Relaxed structures: Im-3m Nb(110) on Cmc21 Cs2S3(110)

15 cells of Nb(110) on 2 of Cs2S3(110), with [3-3-5] along [1-1-2]; the film is strained by −3.0% and −4.3% in the plane and +5.9% along its normal. The learned potential PET-MAD placed the film on the substrate, for up to three pairs of terminations. DFT then relaxed up to 6 Å on each side of the interface, with the rest of the substrate held and the rest of the film rigid, and the same atoms of each slab alone.

The interface (Cs24Nb75S36), relaxed in r2SCAN+rVV10:
135
Lattice="6.6857 7.9851 0 -6.6857 7.9851 0 0 0 44.8" pbc="T T F"
Cs -6.359 7.778 7.113
Cs 0.327 7.778 7.113
S -3.032 6.792 7.156
S 3.654 6.792 7.156
S -4.185 5.604 8.403
S 2.501 5.604 8.403
Cs -3.222 9.877 8.968
Cs 3.464 9.877 8.968
S 0.123 2.611 9.359
S 0.123 10.597 9.359
S -4.72 6.726 10.077
S 1.966 6.726 10.077
Cs -1.366 5.738 10.233
Cs -1.366 13.723 10.233
S -0.494 1.475 10.996
S -0.494 9.46 10.996
S -1.835 2.646 12.09
S -1.835 10.631 12.09
Cs 1.508 3.948 12.389
Cs 1.508 11.933 12.389
Cs -3.966 7.94 13.237
Cs 2.72 7.94 13.237
S -0.622 6.638 13.535
S -0.622 14.623 13.535
S -1.951 5.485 14.648
S -1.951 13.47 14.648
Cs -0.997 1.725 15.316
Cs -0.997 9.71 15.316
S -4.315 10.631 15.631
S 2.371 10.631 15.631
S -2.543 6.638 16.277
S 4.143 6.638 16.277
Cs 0.825 5.717 16.592
Cs 0.825 13.702 16.592
S -4.906 9.478 17.261
S 1.78 9.478 17.261
S 0.45 2.646 18.373
S 0.45 10.631 18.373
Cs -2.892 3.948 18.671
Cs -2.892 11.933 18.671
Cs -1.68 7.94 19.52
Cs 5.006 7.94 19.52
S 1.708 6.65 19.795
S -4.896 6.593 19.855
S 0.357 5.409 20.79
S 0.408 13.378 20.827
Cs 1.094 1.645 21.618
S -2.321 2.777 21.727
Cs 1.109 9.638 21.709
S -2.329 10.7 21.744
S -0.376 6.516 22.387
S -0.323 14.514 22.393
Cs 3.008 5.951 22.913
S 4.312 9.2 23.074
Cs -3.69 6.023 23.226
S -2.612 9.366 23.313
Cs -0.514 3.696 24.391
Cs -0.651 11.775 24.428
S 2.535 11.727 26.245
S 2.489 5.3 26.284
Nb 2.499 3.611 28.038
Nb -1.967 3.755 27.984
Nb 0.27 5.32 27.978
Nb -4.187 5.443 28.008
Nb -1.948 6.931 28.028
Nb 2.498 7.002 28.047
Nb -4.189 8.522 28.022
Nb 2.497 10.046 28.028
Nb 0.279 11.735 27.999
Nb -1.961 13.3 27.978
Nb 0.257 14.916 28.024
Nb 0.254 2.129 28.087
Nb 0.23 8.519 28.077
Nb 4.763 8.527 28.066
Nb -1.942 10.11 28.054
Nb 0.262 3.739 30.438
Nb -1.957 5.326 30.427
Nb 2.499 5.318 30.407
Nb 0.262 6.917 30.444
Nb 4.735 6.917 30.44
Nb 0.265 10.129 30.447
Nb 4.729 10.129 30.446
Nb -1.952 11.721 30.433
Nb 2.498 11.73 30.404
Nb 0.267 13.31 30.427
Nb 0.255 0.534 30.467
Nb -4.188 6.94 30.468
Nb -1.947 8.521 30.464
Nb 2.499 8.525 30.489
Nb -4.187 10.103 30.48
Nb 0.269 2.135 32.929
Nb -1.96 3.732 32.929
Nb 2.497 3.732 32.929
Nb -4.188 5.329 32.929
Nb 0.269 5.329 32.929
Nb -1.96 6.926 32.929
Nb 2.497 6.926 32.929
Nb -4.189 8.523 32.929
Nb 0.269 8.523 32.929
Nb 4.726 8.523 32.929
Nb -1.96 10.12 32.929
Nb 2.497 10.12 32.929
Nb 0.269 11.717 32.929
Nb -1.96 13.314 32.929
Nb 0.269 14.911 32.929
Nb 0.268 0.538 35.393
Nb 0.268 3.732 35.393
Nb -1.961 5.329 35.393
Nb 2.496 5.329 35.393
Nb -4.189 6.926 35.393
Nb 0.268 6.926 35.393
Nb 4.725 6.926 35.393
Nb -1.961 8.523 35.393
Nb 2.496 8.523 35.393
Nb -4.189 10.12 35.393
Nb 0.268 10.12 35.393
Nb 4.725 10.12 35.393
Nb -1.961 11.717 35.393
Nb 2.496 11.717 35.393
Nb 0.268 13.314 35.393
Nb 0.265 2.133 37.736
Nb -1.964 3.73 37.736
Nb 2.493 3.73 37.736
Nb -4.192 5.327 37.736
Nb 0.265 5.327 37.736
Nb -1.964 6.924 37.736
Nb 2.493 6.924 37.736
Nb -4.192 8.521 37.736
Nb 0.265 8.521 37.736
Nb 4.722 8.521 37.736
Nb -1.964 10.118 37.736
Nb 2.493 10.118 37.736
Nb 0.265 11.715 37.736
Nb -1.964 13.312 37.736
Nb 0.265 14.909 37.736

The strained slab of Im-3m Nb(110) alone (Nb75), relaxed in r2SCAN+rVV10:
75
Lattice="6.6857 7.9851 0 -6.6857 7.9851 0 0 0 23.04" pbc="T T F"
Nb 0.268 2.136 6.63
Nb -1.96 3.733 6.63
Nb 2.497 3.733 6.63
Nb -4.189 5.33 6.63
Nb 0.268 5.33 6.63
Nb -1.961 6.927 6.63
Nb 2.495 6.927 6.63
Nb -4.189 8.524 6.63
Nb 0.268 8.524 6.63
Nb 4.726 8.524 6.63
Nb -1.96 10.121 6.63
Nb 2.497 10.121 6.63
Nb 0.268 11.718 6.63
Nb -1.961 13.315 6.63
Nb 0.267 14.912 6.63
Nb 0.268 0.539 9.035
Nb 0.268 3.733 9.035
Nb -1.961 5.33 9.035
Nb 2.496 5.33 9.035
Nb -4.189 6.927 9.035
Nb 0.268 6.927 9.035
Nb 4.725 6.927 9.036
Nb -1.961 8.524 9.035
Nb 2.496 8.524 9.035
Nb -4.189 10.121 9.035
Nb 0.268 10.121 9.035
Nb 4.725 10.121 9.035
Nb -1.961 11.718 9.035
Nb 2.496 11.718 9.035
Nb 0.268 13.315 9.035
Nb 0.268 2.136 11.517
Nb -1.96 3.733 11.517
Nb 2.497 3.733 11.517
Nb -4.189 5.33 11.517
Nb 0.268 5.33 11.517
Nb -1.96 6.927 11.517
Nb 2.497 6.927 11.517
Nb -4.189 8.524 11.517
Nb 0.268 8.524 11.517
Nb 4.725 8.524 11.517
Nb -1.96 10.121 11.517
Nb 2.497 10.121 11.517
Nb 0.268 11.718 11.517
Nb -1.96 13.315 11.517
Nb 0.268 14.912 11.517
Nb 0.267 0.54 13.98
Nb 0.267 3.734 13.98
Nb -1.961 5.331 13.98
Nb 2.496 5.331 13.98
Nb -4.19 6.928 13.98
Nb 0.267 6.928 13.98
Nb 4.724 6.928 13.98
Nb -1.961 8.525 13.98
Nb 2.496 8.525 13.98
Nb -4.19 10.122 13.98
Nb 0.267 10.122 13.98
Nb 4.724 10.122 13.98
Nb -1.961 11.719 13.98
Nb 2.496 11.719 13.98
Nb 0.267 13.316 13.98
Nb 0.264 2.135 16.323
Nb -1.964 3.732 16.323
Nb 2.493 3.731 16.323
Nb -4.193 5.329 16.323
Nb 0.264 5.329 16.323
Nb -1.964 6.925 16.323
Nb 2.493 6.926 16.323
Nb -4.193 8.523 16.323
Nb 0.264 8.523 16.323
Nb 4.721 8.523 16.323
Nb -1.964 10.12 16.323
Nb 2.493 10.12 16.323
Nb 0.264 11.717 16.323
Nb -1.964 13.314 16.323
Nb 0.264 14.911 16.323
